Relaxed structures from a DFT study of gaseous TaCl5(NHMe2); name: pentachloro(dimethylamine)tantalum

They can include metastable forms and fragments. An ion may have rearranged or come apart. Learned potentials proposed many of the starting structures.

The cation of TaCl5(NHMe2) (2 C, 5 Cl, 7 H, 1 N and 1 Ta atoms, charge +1, doublet), relaxed in ωB97X-D3(BJ):
16
pbc="F F F"
Ta 3.05 -0.685 0.242
Cl 3.441 -2.301 1.738
Cl 1.402 0.249 1.716
Cl 1.313 -0.806 -1.283
Cl 4.411 -1.585 -1.326
Cl 4.291 1.159 0.492
C -1.605 1.602 -0.515
N -1.339 0.349 0.125
C -2.212 -0.784 0.06
H -1.127 1.578 -1.516
H -1.145 2.418 0.06
H -2.687 1.746 -0.646
H -0.452 0.257 0.649
H -1.626 -1.709 0.141
H -2.905 -0.733 0.926
H -2.809 -0.754 -0.863

The anion of TaCl5(NHMe2) (2 C, 5 Cl, 7 H, 1 N and 1 Ta atoms, charge -1, doublet), relaxed in ωB97X-D3(BJ):
16
pbc="F F F"
Ta 1.332 -1.139 0.356
Cl 3.114 -2.613 0.823
Cl -0.113 -2.128 2.045
Cl 0.194 -2.34 -1.339
Cl 2.603 -0.019 -1.371
Cl 1.995 0.532 1.956
C -0.112 1.636 -0.562
N -0.436 0.41 0.185
C -1.769 -0.097 -0.177
H 0.009 1.385 -1.624
H 0.841 2.04 -0.199
H -0.911 2.391 -0.448
H -0.447 0.635 1.177
H -1.98 -1.003 0.404
H -2.543 0.667 0.019
H -1.777 -0.355 -1.244

The neutral form of TaCl4(NHMe2) (2 C, 4 Cl, 7 H, 1 N and 1 Ta atoms, doublet), relaxed in ωB97X-D3(BJ):
15
pbc="F F F"
Ta -0.653 1.071 1.398
Cl -2.092 -0.64 1.978
Cl 1.323 0.716 2.541
Cl -1.53 2.7 2.802
Cl -0.86 2.365 -0.504
C 1.488 -0.109 -0.743
N 0.214 -0.497 -0.1
C -0.747 -0.995 -1.107
H 1.3 0.742 -1.41
H 1.901 -0.944 -1.332
H 2.211 0.191 0.025
H 0.415 -1.265 0.538
H -1.004 -0.17 -1.785
H -1.657 -1.345 -0.607
H -0.309 -1.819 -1.695

The cation of TaCl4(NHMe2) (2 C, 4 Cl, 7 H, 1 N and 1 Ta atoms, charge +1, singlet), relaxed in ωB97X-D3(BJ):
15
pbc="F F F"
Ta 1.188 -0.15 1.46
Cl 0.989 2.046 1.034
Cl 2.605 0.099 3.178
Cl 2.52 -1.443 0.211
Cl -0.395 -1.257 2.59
C -1.636 0.259 -0.094
N -0.286 -0.336 -0.321
C 0.242 0.132 -1.636
H -1.536 1.349 -0.009
H -2.293 0.026 -0.944
H -2.079 -0.14 0.825
H -0.424 -1.344 -0.405
H 0.405 1.216 -1.591
H -0.488 -0.087 -2.429
H 1.188 -0.371 -1.868

The anion of TaCl4(NHMe2) (2 C, 4 Cl, 7 H, 1 N and 1 Ta atoms, charge -1, triplet), relaxed in ωB97X-D3(BJ):
15
pbc="F F F"
Ta -0.664 1.105 1.394
Cl -2.132 -0.726 1.951
Cl 1.414 0.66 2.534
Cl -1.566 2.793 2.866
Cl -0.846 2.422 -0.618
C 1.486 -0.127 -0.733
N 0.217 -0.513 -0.102
C -0.742 -0.994 -1.104
H 1.301 0.744 -1.378
H 1.903 -0.95 -1.346
H 2.206 0.156 0.045
H 0.396 -1.258 0.566
H -1.006 -0.154 -1.763
H -1.65 -1.344 -0.597
H -0.317 -1.814 -1.715
